Relaxed surfaces of Cs2CdHgF6 (Fm-3m)

Miller indices refer to the conventional cell with roughly a = 9.1 Å. A slab's termination, or an adsorbate's site, needn't be the most stable one. Unless it was free, the lattice is the bulk crystal's, which may come from another functional.

A (100) slab (3 Cd, 6 Cs, 18 F and 3 Hg atoms), relaxed in r2SCAN with the first 10 atoms held:
30
Lattice="6.4073 0 0 0 6.4073 0 0 0 27.7462" pbc="T T F"
Hg 0 0 12.721
F 1.63 1.63 12.721
F 4.778 1.63 12.721
Cd 3.204 3.204 12.721
F 1.63 4.778 12.721
F 4.778 4.778 12.721
F 3.204 3.204 14.947
F 0 0 15.025
Cs 3.204 0 14.986
Cs 0 3.204 14.986
Cd 0 0 8.224
F 1.58 1.58 8.179
F 4.827 1.58 8.179
Hg 3.204 3.204 8.185
F 1.58 4.827 8.179
F 4.827 4.827 8.179
F 0 0 10.409
Cs 3.204 0 10.42
Cs 0 3.204 10.42
F 3.204 3.204 10.5
F 1.569 1.569 17.235
F 4.839 1.569 17.235
Hg 3.204 3.204 17.244
F 1.569 4.839 17.235
F 4.839 4.839 17.235
Cd 0 0 17.268
Cs 3.204 0 19.361
Cs 0 3.204 19.361
F 0 0 19.458
F 3.204 3.204 19.482

A (110) slab (4 Cd, 8 Cs, 24 F and 4 Hg atoms), relaxed in r2SCAN:
40
Lattice="6.4073 0 0 0 9.0613 0 0 0 29.2505" pbc="T T F"
F 1.619 0 8.494
F 5.117 4.531 8.626
Cs 0.103 2.267 9.731
Cs 0.103 6.794 9.731
Hg 3.189 0 9.834
F 3.26 2.361 9.934
Cd 3.457 4.531 9.911
F 3.26 6.701 9.934
F 4.882 0 11.162
F 1.624 4.531 11.165
F 1.612 0 11.607
F 4.765 4.531 11.702
Cd 6.361 0 12.997
F 6.403 2.211 12.986
Cs 3.207 2.262 13.036
Hg 0.105 4.531 13.035
Cs 3.207 6.799 13.036
F 6.403 6.85 12.986
F 4.718 0 14.435
F 1.731 4.531 14.548
F 1.472 0 14.702
F 4.893 4.531 14.815
Hg 3.098 0 16.216
Cs 6.404 2.269 16.214
Cs 6.404 6.793 16.214
F 3.208 2.32 16.265
Cd 3.25 4.531 16.254
F 3.208 6.742 16.265
F 4.846 0 17.548
F 1.592 4.531 17.643
F 1.58 0 18.085
F 4.729 4.531 18.089
Cd 6.154 0 19.339
F 6.351 2.17 19.316
F 6.351 6.891 19.316
Hg 0.014 4.531 19.416
Cs 3.1 2.263 19.519
Cs 3.1 6.798 19.519
F 4.494 0 20.624
F 1.585 4.531 20.756

A (100) slab (3 Cd, 6 Cs, 18 F and 3 Hg atoms), relaxed in r2SCAN:
30
Lattice="6.4073 0 0 0 6.4073 0 0 0 29.972" pbc="T T F"
F 0 0 8.25
Cs 3.204 0 8.31
Cd 0 0 10.348
F 1.703 1.552 10.439
F 4.704 1.552 10.439
F 1.703 4.856 10.439
F 4.704 4.856 10.439
Hg 3.204 3.204 10.519
F 0 0 12.566
Cs 0 3.204 12.65
Cs 3.204 0 12.742
F 3.204 3.204 12.822
Hg 0 0 14.986
F 1.601 1.62 14.986
F 4.806 1.62 14.986
Cd 3.204 3.204 14.986
F 1.601 4.787 14.986
F 4.806 4.787 14.986
F 3.204 3.204 17.15
Cs 3.204 0 17.23
Cs 0 3.204 17.322
F 0 0 17.406
F 1.703 1.552 19.533
F 4.704 1.552 19.533
Hg 3.204 3.204 19.453
F 1.703 4.856 19.533
F 4.704 4.856 19.533
Cd 0 0 19.624
F 0 0 21.722
Cs 3.204 0 21.662

A (210) slab (6 Cd, 12 Cs, 36 F and 6 Hg atoms), relaxed in r2SCAN:
60
Lattice="9.0613 0 0 -4.5307 10.1309 0 0 0 28.5724" pbc="T T F"
F 0.056 2.25 8.373
Cs 2.297 7.358 8.362
F 2.576 4.274 8.603
F 6.564 3.847 9.089
Hg 0.035 4.083 9.18
Cd 4.523 4.116 9.328
F 4.351 9.112 9.363
F 0.207 9.179 9.358
F 0.1 5.971 9.987
Cs 2.174 0.764 10.058
Cs 6.883 0.991 10.258
F 4.388 5.992 10.339
F 4.335 2.791 11.031
Cd -0.008 8.115 11.206
F 2.189 7.965 11.316
Hg 4.558 8.113 11.281
F 0.034 3.106 11.371
F -2.182 8.077 11.376
F 0.009 0.085 12.331
Cs 2.241 5.046 12.315
Cs -2.246 5.085 12.251
F 0.01 10.067 12.356
F -0.018 6.983 13.122
F 2.231 2.04 13.342
Hg 4.52 1.994 13.266
Cd -0.001 2.058 13.304
F 6.818 2.079 13.253
F 4.573 7.07 13.281
F 4.554 4.09 14.175
Cs -2.266 9.129 14.303
Cs 2.266 9.106 14.269
F -0.023 4.015 14.397
F 2.3 6.065 15.23
F -0.042 1.035 15.291
F -2.287 6.026 15.32
Cd 4.531 6.047 15.268
Hg 0.011 6.111 15.307
F 4.549 1.121 15.451
F 4.522 8.02 16.241
F -0.01 8.168 16.217
Cs 6.777 3.02 16.322
Cs 2.29 3.058 16.258
F 6.712 0.028 17.197
F 4.497 4.998 17.201
F 2.342 0.14 17.257
Hg 4.503 10.122 17.291
Cd 0.008 10.121 17.366
F 0.196 5.313 17.541
F 0.143 2.113 18.233
Cs -2.352 7.114 18.314
Cs 2.356 7.341 18.514
F 4.43 2.134 18.585
Cd 0.008 3.989 19.244
F -0.207 9.057 19.215
F 4.711 9.123 19.21
Hg 4.496 4.021 19.393
F 7.028 4.258 19.483
F 1.955 3.831 19.969
Cs 2.233 0.747 20.21
F 4.475 5.855 20.199

A (211) slab (6 Cd, 12 Cs, 36 F and 6 Hg atoms), relaxed in r2SCAN:
60
Lattice="6.4073 0 0 0 15.6947 0 0 0 27.5101" pbc="T T F"
F 3.568 9.057 7.715
F 4.305 1.308 8.211
Cs 3.334 6.533 9.046
Hg 3.162 2.632 9.163
Cd 3.272 10.422 9.172
F 0.205 6.635 9.326
Cs 3.304 14.378 9.28
F 0.166 14.499 9.384
F 1.755 3.883 9.938
F 1.736 11.66 9.909
F 4.749 11.724 9.994
F 4.84 3.95 10.15
Cd 0.056 5.238 10.906
F 3.216 9.035 10.876
Cs 0.048 9.071 10.928
Hg 0.07 13.063 10.936
Cs 6.348 1.263 11.01
F 3.12 1.217 11.081
F 1.687 6.407 11.948
F 4.896 6.507 11.93
F 4.782 14.407 12.029
F 1.721 14.336 12.091
F 0.13 3.903 12.671
F 0.053 11.7 12.659
Cs 3.249 11.767 12.829
Cs 3.286 3.928 12.868
Hg 3.252 7.785 12.855
Cd 3.23 15.687 12.934
F 1.607 9.155 13.712
F 4.862 9.191 13.667
F 1.659 1.272 13.843
F 4.81 1.308 13.798
Cs 0.082 6.535 14.642
Cd 0.026 10.471 14.576
Hg 0.049 2.678 14.655
Cs 0.045 14.391 14.681
F 3.334 6.56 14.839
F 3.257 14.457 14.851
F 4.924 11.822 15.419
F 1.579 11.75 15.481
F 1.693 3.956 15.58
F 4.891 4.056 15.562
F 6.323 9.246 16.429
Cs 3.145 9.2 16.5
F 0.012 1.429 16.634
Cs 3.251 1.392 16.582
Cd 3.259 5.225 16.604
Hg 3.274 13.095 16.574
F 1.636 6.513 17.36
F 1.546 14.434 17.516
F 4.959 6.58 17.572
F 4.939 14.498 17.601
F 3.37 11.658 18.126
F 3.409 3.828 18.184
Cs 0.101 11.78 18.231
Cd 0.068 0.041 18.338
Hg 6.366 7.831 18.347
Cs 0.13 3.93 18.464
F 1.101 9.155 19.299
F 0.364 1.406 19.795
